Relaxed structures from a DFT study of the gas-phase ligand exchange Rh(CH2CHCH2)(CO)2 + AlCl3 → RhCl(CO)2 + Al(CH2CHCH2)Cl2

They can include metastable forms and fragments. Learned potentials proposed many of the starting structures.

A free molecule (5 C, 5 H, 2 O and 1 Rh atoms, singlet), relaxed in ωB97X-D3(BJ):
13
pbc="F F F"
Rh -0.615 0.33 -0.084
C 0.679 -0.693 1.326
H 1.109 0.181 1.833
H 0.324 -1.491 1.983
C 1.093 -1.011 0.014
H 0.908 -2.023 -0.366
C 1.369 0.021 -0.909
H 1.54 -0.231 -1.958
H 1.847 0.946 -0.56
C -1.331 1.259 -1.573
O -1.744 1.815 -2.479
C -2.136 0.425 1.041
O -3.042 0.473 1.734

The reactants' complex (1 Al, 5 C, 3 Cl, 5 H, 2 O and 1 Rh atoms, singlet), relaxed in ωB97X-D3(BJ):
17
pbc="F F F"
Rh -0.174 0.747 -0.088
C 0.805 0.342 1.79
H 1.117 1.364 2.045
H 0.304 -0.22 2.581
C 1.492 -0.359 0.774
H 1.409 -1.451 0.728
C 1.926 0.347 -0.37
H 2.286 -0.211 -1.237
H 2.313 1.37 -0.257
C -0.53 1.163 -1.941
O -0.693 1.436 -3.028
C -1.895 1.155 0.688
O -2.879 1.42 1.181
Al -1.218 -1.425 -0.637
Cl -1.43 -2.347 1.258
Cl -3.05 -0.984 -1.596
Cl 0.217 -2.347 -1.894

An intermediate (1 Al, 5 C, 3 Cl, 5 H, 2 O and 1 Rh atoms, singlet), relaxed in ωB97X-D3(BJ):
17
pbc="F F F"
Rh 1.309 -0.453 0.014
C -1.755 0.877 -0.236
H -2.783 0.49 -0.177
H -1.754 1.935 -0.538
C -0.911 0.051 -1.096
H -1.239 -0.986 -1.248
C 0.237 0.455 -1.756
H 0.517 1.514 -1.751
H 0.622 -0.145 -2.584
C 2.442 -1.09 1.41
O 3.109 -1.448 2.252
C 1.486 -2.033 -0.928
O 1.57 -3 -1.524
Al -1.048 0.914 1.624
Cl -1.983 2.344 2.856
Cl -0.87 -1.038 2.455
Cl 1.051 1.613 1.227
